Relaxed structures from a DFT study of the etch step *MoO2F + *F → MoO2F2(g) (the Mo is an adatom, and takes F from the terrace) on Mo(110) with 8.0 F per nm² on its terrace

They can include metastable forms and reference structures, such as a clean host or a free molecule. Learned potentials proposed many of the starting structures, and made any amorphous part.

A slab (F10Mo65O2), relaxed in r2SCAN+rVV10 with the first 32 atoms held:
77
Lattice="10.8912 0 0 -3.6304 10.2683 0 0 0 22.5" pbc="T T F"
Mo 0.908 1.284 6
Mo 3.63 1.284 6
Mo 6.353 1.284 6
Mo 9.076 1.284 6
Mo 0 3.851 6
Mo 2.723 3.851 6
Mo 5.446 3.851 6
Mo 8.168 3.851 6
Mo -0.908 6.418 6
Mo 1.815 6.418 6
Mo 4.538 6.418 6
Mo 7.261 6.418 6
Mo -1.815 8.985 6
Mo 0.908 8.985 6
Mo 3.63 8.985 6
Mo 6.353 8.985 6
Mo 0 0 8.223
Mo 2.723 0 8.223
Mo 5.446 0 8.223
Mo 8.168 0 8.223
Mo -0.908 2.567 8.223
Mo 1.815 2.567 8.223
Mo 4.538 2.567 8.223
Mo 7.261 2.567 8.223
Mo -1.815 5.134 8.223
Mo 0.908 5.134 8.223
Mo 3.63 5.134 8.223
Mo 6.353 5.134 8.223
Mo -2.723 7.701 8.223
Mo 0 7.701 8.223
Mo 2.723 7.701 8.223
Mo 5.446 7.701 8.223
Mo 0.924 1.256 10.413
Mo 3.611 1.262 10.413
Mo 6.396 1.269 10.446
Mo 2.721 3.824 10.434
Mo 5.47 3.861 10.437
Mo -0.901 6.409 10.425
Mo 4.556 6.419 10.398
Mo 9.074 1.29 10.458
Mo -0.007 3.844 10.454
Mo 8.176 3.861 10.507
Mo 1.823 6.409 10.466
Mo 7.275 6.417 10.498
Mo -1.812 8.972 10.477
Mo 0.917 8.972 10.479
Mo 3.649 8.968 10.474
Mo 6.358 8.981 10.504
Mo -0.021 0.095 12.629
Mo 4.737 2.423 12.579
Mo -0.705 2.512 12.59
Mo 1.864 2.578 12.616
Mo 3.708 5.113 12.61
Mo -2.51 7.587 12.649
Mo 2.866 7.553 12.646
Mo 5.401 7.604 12.636
Mo -0.006 7.696 12.65
Mo 1.831 10.143 12.567
Mo 2.84 0.086 12.678
Mo 8.267 0.104 12.7
Mo 7.259 2.502 12.737
Mo -1.763 5.136 12.656
Mo 6.3 5.075 12.691
Mo 0.93 5.178 12.654
O 2.219 4.187 13.918
O 3.201 1.849 13.988
F 3.106 9.295 14.014
F 5.837 9.274 14.035
F -2.389 9.451 14.037
F -0.643 4.109 14.12
F 7.664 4.229 14.074
F 1.238 6.846 14.123
F 6.743 6.819 14.066
F 0.368 9.368 14.123
F 7.948 1.413 14.346
Mo 4.128 3.657 14.597
F 5.332 4.186 15.91

A slab (F10Mo65O2), relaxed in r2SCAN+rVV10 with the first 32 atoms held:
77
Lattice="10.8912 0 0 -3.6304 10.2683 0 0 0 22.5" pbc="T T F"
Mo 0.908 1.284 6
Mo 3.63 1.284 6
Mo 6.353 1.284 6
Mo 9.076 1.284 6
Mo 0 3.851 6
Mo 2.723 3.851 6
Mo 5.446 3.851 6
Mo 8.168 3.851 6
Mo -0.908 6.418 6
Mo 1.815 6.418 6
Mo 4.538 6.418 6
Mo 7.261 6.418 6
Mo -1.815 8.985 6
Mo 0.908 8.985 6
Mo 3.63 8.985 6
Mo 6.353 8.985 6
Mo 0 0 8.223
Mo 2.723 0 8.223
Mo 5.446 0 8.223
Mo 8.168 0 8.223
Mo -0.908 2.567 8.223
Mo 1.815 2.567 8.223
Mo 4.538 2.567 8.223
Mo 7.261 2.567 8.223
Mo -1.815 5.134 8.223
Mo 0.908 5.134 8.223
Mo 3.63 5.134 8.223
Mo 6.353 5.134 8.223
Mo -2.723 7.701 8.223
Mo 0 7.701 8.223
Mo 2.723 7.701 8.223
Mo 5.446 7.701 8.223
Mo 2.718 3.84 10.404
Mo 5.433 3.839 10.418
Mo 8.174 3.846 10.443
Mo 4.563 6.4 10.447
Mo 7.268 6.434 10.419
Mo 0.929 8.97 10.427
Mo 6.362 8.993 10.404
Mo 0.911 1.281 10.488
Mo 3.638 1.268 10.483
Mo 6.377 1.272 10.49
Mo 9.079 1.285 10.455
Mo 0 3.848 10.454
Mo -0.889 6.399 10.49
Mo 1.836 6.387 10.476
Mo -1.798 8.983 10.484
Mo 3.666 8.975 10.475
Mo 2.733 7.697 12.532
Mo 10.862 0 12.621
Mo 1.804 2.594 12.621
Mo 4.539 2.565 12.565
Mo 7.244 2.586 12.621
Mo 1.042 5.007 12.646
Mo 6.4 5.102 12.606
Mo 9.053 5.143 12.623
Mo -2.721 7.703 12.565
Mo 0.067 7.691 12.646
Mo 1.847 10.21 12.647
Mo 4.702 10.182 12.646
Mo -0.897 2.565 12.654
Mo 3.682 5.024 12.694
Mo 5.567 7.689 12.696
Mo -0.685 10.113 12.674
F 3.039 1.643 14.043
F 5.764 1.669 14.035
F -1.466 6.846 14.035
F -2.35 9.423 14.043
F 0.377 1.657 14.06
F 8.489 1.768 14.104
F -0.659 4.243 14.112
F 1.214 6.701 14.104
F 3.162 9.459 14.106
O 3.641 5.25 14.7
O 5.34 7.651 14.701
Mo 5.349 5.842 14.83
F 6.477 5.045 16.077

A slab (F10Mo65O2), relaxed in r2SCAN+rVV10 with the first 32 atoms held:
77
Lattice="10.8912 0 0 -3.6304 10.2683 0 0 0 22.5" pbc="T T F"
Mo 0.908 1.284 6
Mo 3.63 1.284 6
Mo 6.353 1.284 6
Mo 9.076 1.284 6
Mo 0 3.851 6
Mo 2.723 3.851 6
Mo 5.446 3.851 6
Mo 8.168 3.851 6
Mo -0.908 6.418 6
Mo 1.815 6.418 6
Mo 4.538 6.418 6
Mo 7.261 6.418 6
Mo -1.815 8.985 6
Mo 0.908 8.985 6
Mo 3.63 8.985 6
Mo 6.353 8.985 6
Mo 0 0 8.223
Mo 2.723 0 8.223
Mo 5.446 0 8.223
Mo 8.168 0 8.223
Mo -0.908 2.567 8.223
Mo 1.815 2.567 8.223
Mo 4.538 2.567 8.223
Mo 7.261 2.567 8.223
Mo -1.815 5.134 8.223
Mo 0.908 5.134 8.223
Mo 3.63 5.134 8.223
Mo 6.353 5.134 8.223
Mo -2.723 7.701 8.223
Mo 0 7.701 8.223
Mo 2.723 7.701 8.223
Mo 5.446 7.701 8.223
Mo 2.738 3.823 10.401
Mo 5.462 3.839 10.442
Mo 8.191 3.835 10.437
Mo 4.543 6.414 10.423
Mo 7.277 6.406 10.443
Mo 0.932 8.968 10.443
Mo 6.385 8.98 10.401
Mo 0.913 1.28 10.489
Mo 3.629 1.28 10.483
Mo 6.365 1.274 10.491
Mo 9.074 1.275 10.462
Mo 0.007 3.855 10.462
Mo -0.894 6.41 10.491
Mo 1.808 6.413 10.472
Mo -1.812 8.986 10.483
Mo 3.632 8.994 10.472
Mo 3.645 5.126 12.538
Mo 5.459 7.691 12.538
Mo -0.86 2.532 12.635
Mo 7.316 2.528 12.612
Mo 1.857 2.626 12.602
Mo -1.76 5.098 12.611
Mo 7.218 10.211 12.602
Mo 5.408 0.002 12.652
Mo 4.639 2.63 12.681
Mo 6.529 5.009 12.685
Mo 1.124 5.062 12.668
Mo 2.815 7.633 12.747
Mo 8.144 7.585 12.681
Mo -0.014 7.735 12.654
Mo -0.701 10.119 12.672
Mo 4.678 10.089 12.665
F 0.422 1.628 14.021
O 4.979 4.418 14
O 6.572 6.666 13.999
F 3.071 1.723 14.058
F 5.877 1.698 14.096
F 8.547 1.695 14.095
F -0.561 4.213 14.093
F -1.456 6.73 14.097
F 1.203 6.875 14.121
F -2.421 9.363 14.06
F 2.993 9.409 14.117
Mo 4.577 6.392 14.525
F 3.631 7.079 15.97

A slab (F8Mo64), relaxed in r2SCAN+rVV10 with the first 32 atoms held:
72
Lattice="10.8912 0 0 -3.6304 10.2683 0 0 0 22.5" pbc="T T F"
Mo 0.908 1.284 6
Mo 3.63 1.284 6
Mo 6.353 1.284 6
Mo 9.076 1.284 6
Mo 0 3.851 6
Mo 2.723 3.851 6
Mo 5.446 3.851 6
Mo 8.168 3.851 6
Mo -0.908 6.418 6
Mo 1.815 6.418 6
Mo 4.538 6.418 6
Mo 7.261 6.418 6
Mo -1.815 8.985 6
Mo 0.908 8.985 6
Mo 3.63 8.985 6
Mo 6.353 8.985 6
Mo 0 0 8.223
Mo 2.723 0 8.223
Mo 5.446 0 8.223
Mo 8.168 0 8.223
Mo -0.908 2.567 8.223
Mo 1.815 2.567 8.223
Mo 4.538 2.567 8.223
Mo 7.261 2.567 8.223
Mo -1.815 5.134 8.223
Mo 0.908 5.134 8.223
Mo 3.63 5.134 8.223
Mo 6.353 5.134 8.223
Mo -2.723 7.701 8.223
Mo 0 7.701 8.223
Mo 2.723 7.701 8.223
Mo 5.446 7.701 8.223
Mo 2.736 3.85 10.422
Mo 8.185 3.844 10.437
Mo 5.448 3.852 10.432
Mo 1.821 6.396 10.44
Mo 4.534 6.415 10.442
Mo 7.266 6.402 10.427
Mo 0.933 8.962 10.429
Mo 6.36 8.97 10.414
Mo 0.912 1.278 10.487
Mo 3.646 1.279 10.485
Mo 6.368 1.283 10.506
Mo 9.078 1.277 10.475
Mo -0.002 3.849 10.454
Mo -0.91 6.409 10.485
Mo -1.809 8.974 10.492
Mo 3.634 8.983 10.474
Mo 5.526 7.649 12.545
Mo -0.858 2.608 12.642
Mo 1.825 2.57 12.618
Mo 4.542 2.606 12.623
Mo 7.225 2.642 12.629
Mo 1.034 5.035 12.6
Mo 3.646 5.134 12.557
Mo 6.397 5.105 12.566
Mo 9.041 5.149 12.636
Mo 0.134 7.648 12.601
Mo 2.734 7.691 12.636
Mo 8.128 7.695 12.639
Mo 7.228 10.248 12.638
Mo -0.696 10.146 12.655
Mo 4.711 10.116 12.65
Mo 1.788 10.198 12.661
F 5.783 1.64 14.041
F 8.479 1.719 14.043
F -1.384 6.882 14.037
F 0.351 1.646 14.066
F 3.05 1.658 14.073
F -0.644 4.287 14.128
F -2.333 9.396 14.05
F 3.073 9.368 14.125

A slab (F10Mo65O2), relaxed in r2SCAN+rVV10 with the first 32 atoms held:
77
Lattice="10.8912 0 0 -3.6304 10.2683 0 0 0 22.5" pbc="T T F"
Mo 0.908 1.284 6
Mo 3.63 1.284 6
Mo 6.353 1.284 6
Mo 9.076 1.284 6
Mo 0 3.851 6
Mo 2.723 3.851 6
Mo 5.446 3.851 6
Mo 8.168 3.851 6
Mo -0.908 6.418 6
Mo 1.815 6.418 6
Mo 4.538 6.418 6
Mo 7.261 6.418 6
Mo -1.815 8.985 6
Mo 0.908 8.985 6
Mo 3.63 8.985 6
Mo 6.353 8.985 6
Mo 0 0 8.223
Mo 2.723 0 8.223
Mo 5.446 0 8.223
Mo 8.168 0 8.223
Mo -0.908 2.567 8.223
Mo 1.815 2.567 8.223
Mo 4.538 2.567 8.223
Mo 7.261 2.567 8.223
Mo -1.815 5.134 8.223
Mo 0.908 5.134 8.223
Mo 3.63 5.134 8.223
Mo 6.353 5.134 8.223
Mo -2.723 7.701 8.223
Mo 0 7.701 8.223
Mo 2.723 7.701 8.223
Mo 5.446 7.701 8.223
Mo 0.902 1.28 10.426
Mo 3.603 1.251 10.395
Mo 6.37 1.276 10.406
Mo 9.093 1.282 10.425
Mo 5.466 3.887 10.431
Mo -0.897 6.4 10.426
Mo 4.566 6.42 10.414
Mo 0.015 3.837 10.48
Mo 2.733 3.836 10.46
Mo 8.164 3.851 10.493
Mo 1.835 6.409 10.475
Mo 7.295 6.42 10.498
Mo -1.806 8.972 10.491
Mo 0.924 8.975 10.493
Mo 3.645 8.988 10.464
Mo 6.364 8.986 10.511
Mo 4.634 2.443 12.518
Mo 2.706 0.013 12.575
Mo -0.012 0.098 12.642
Mo 8.106 0.071 12.633
Mo -0.781 2.49 12.613
Mo 7.366 2.483 12.604
Mo 0.84 5.086 12.632
Mo -0.002 7.603 12.634
Mo 2.89 7.609 12.638
Mo 5.437 7.624 12.603
Mo 1.818 10.252 12.636
Mo 1.893 2.462 12.722
Mo -1.796 5.11 12.671
Mo 3.681 5.201 12.655
Mo -2.518 7.535 12.665
Mo 6.213 5.044 12.762
O 2.264 4.273 13.875
F -2.411 9.392 14.042
F 0.333 9.388 14.013
F 5.784 9.367 13.977
F 7.605 4.143 14.082
F 1.346 6.942 14.105
F 6.792 6.904 14.067
F 3.069 9.38 14.098
F -0.653 4.144 14.159
O 4.84 4.921 14.382
Mo 3.924 3.232 14.624
F 2.302 1.997 14.87
F 4.981 2.343 15.879

A slab (F10Mo65O2), relaxed in r2SCAN+rVV10 with the first 32 atoms held:
77
Lattice="10.8912 0 0 -3.6304 10.2683 0 0 0 22.5" pbc="T T F"
Mo 0.908 1.284 6
Mo 3.63 1.284 6
Mo 6.353 1.284 6
Mo 9.076 1.284 6
Mo 0 3.851 6
Mo 2.723 3.851 6
Mo 5.446 3.851 6
Mo 8.168 3.851 6
Mo -0.908 6.418 6
Mo 1.815 6.418 6
Mo 4.538 6.418 6
Mo 7.261 6.418 6
Mo -1.815 8.985 6
Mo 0.908 8.985 6
Mo 3.63 8.985 6
Mo 6.353 8.985 6
Mo 0 0 8.223
Mo 2.723 0 8.223
Mo 5.446 0 8.223
Mo 8.168 0 8.223
Mo -0.908 2.567 8.223
Mo 1.815 2.567 8.223
Mo 4.538 2.567 8.223
Mo 7.261 2.567 8.223
Mo -1.815 5.134 8.223
Mo 0.908 5.134 8.223
Mo 3.63 5.134 8.223
Mo 6.353 5.134 8.223
Mo -2.723 7.701 8.223
Mo 0 7.701 8.223
Mo 2.723 7.701 8.223
Mo 5.446 7.701 8.223
Mo 3.618 1.243 10.387
Mo 0.901 1.274 10.412
Mo 6.368 1.278 10.407
Mo 9.095 1.282 10.435
Mo 5.462 3.881 10.444
Mo -0.89 6.398 10.433
Mo 4.558 6.412 10.419
Mo 0.004 3.841 10.467
Mo 2.72 3.835 10.459
Mo 8.164 3.852 10.497
Mo 1.838 6.409 10.474
Mo 7.287 6.419 10.497
Mo -1.807 8.978 10.486
Mo 0.922 8.975 10.493
Mo 3.643 8.989 10.466
Mo 6.36 8.98 10.514
Mo 4.621 2.423 12.537
Mo 2.689 0.031 12.593
Mo 0.029 0.133 12.646
Mo 8.089 0.085 12.629
Mo -0.752 2.512 12.599
Mo 1.96 2.543 12.639
Mo 7.361 2.489 12.613
Mo -0.004 7.62 12.627
Mo 2.878 7.599 12.636
Mo 5.428 7.633 12.597
Mo 1.83 10.249 12.645
Mo -1.795 5.129 12.67
Mo 0.868 5.101 12.693
Mo 3.668 5.175 12.665
Mo -2.521 7.549 12.66
Mo 6.211 5.039 12.76
O 2.279 4.168 13.904
F 0.329 9.377 14.013
F 5.791 9.39 13.951
F 7.627 4.177 14.077
F 1.276 6.859 14.109
F 6.802 6.934 14.052
F 3.06 9.344 14.11
F -2.405 9.389 14.055
F -0.616 4.193 14.151
O 4.833 5.05 14.387
Mo 4.127 3.293 14.719
F 2.882 2.29 15.704
F 5.58 2.744 15.756

A slab (F10Mo65O2), relaxed in r2SCAN+rVV10 with the first 32 atoms held:
77
Lattice="10.8912 0 0 -3.6304 10.2683 0 0 0 22.5" pbc="T T F"
Mo 0.908 1.284 6
Mo 3.63 1.284 6
Mo 6.353 1.284 6
Mo 9.076 1.284 6
Mo 0 3.851 6
Mo 2.723 3.851 6
Mo 5.446 3.851 6
Mo 8.168 3.851 6
Mo -0.908 6.418 6
Mo 1.815 6.418 6
Mo 4.538 6.418 6
Mo 7.261 6.418 6
Mo -1.815 8.985 6
Mo 0.908 8.985 6
Mo 3.63 8.985 6
Mo 6.353 8.985 6
Mo 0 0 8.223
Mo 2.723 0 8.223
Mo 5.446 0 8.223
Mo 8.168 0 8.223
Mo -0.908 2.567 8.223
Mo 1.815 2.567 8.223
Mo 4.538 2.567 8.223
Mo 7.261 2.567 8.223
Mo -1.815 5.134 8.223
Mo 0.908 5.134 8.223
Mo 3.63 5.134 8.223
Mo 6.353 5.134 8.223
Mo -2.723 7.701 8.223
Mo 0 7.701 8.223
Mo 2.723 7.701 8.223
Mo 5.446 7.701 8.223
Mo 0.909 1.274 10.404
Mo 3.629 1.286 10.419
Mo 6.368 1.285 10.425
Mo 9.093 1.27 10.4
Mo -0.89 6.404 10.428
Mo 4.561 6.424 10.411
Mo 0.019 3.839 10.478
Mo 2.733 3.851 10.496
Mo 5.457 3.872 10.46
Mo 8.174 3.854 10.47
Mo 1.839 6.434 10.459
Mo 7.286 6.42 10.462
Mo -1.803 8.968 10.487
Mo 0.919 8.986 10.5
Mo 3.644 8.991 10.482
Mo 6.361 8.978 10.502
Mo 10.835 0.03 12.617
Mo 2.69 0.052 12.63
Mo 5.426 0.064 12.649
Mo 8.123 0.063 12.642
Mo -0.817 2.457 12.579
Mo 4.642 2.513 12.636
Mo 7.422 2.454 12.576
Mo 9.064 5.091 12.637
Mo 3.653 5.183 12.635
Mo 0.03 7.589 12.646
Mo 5.448 7.594 12.622
Mo 1.88 2.319 12.721
Mo 0.876 5.117 12.653
Mo 6.314 5.078 12.683
Mo -2.542 7.51 12.665
Mo 2.878 7.599 12.653
O 4.914 4.198 14.017
F -2.416 9.327 14.014
F 5.778 9.366 14.009
F 0.318 9.476 14.034
F 7.611 4.142 14.068
F -0.585 4.179 14.067
O 2.286 4.722 14.093
F 6.765 6.92 14.138
F 3.092 9.444 14.062
F 1.445 7.236 14.175
Mo 3.28 3.126 14.668
F 1.356 2.464 14.822
F 3.818 1.959 16.016
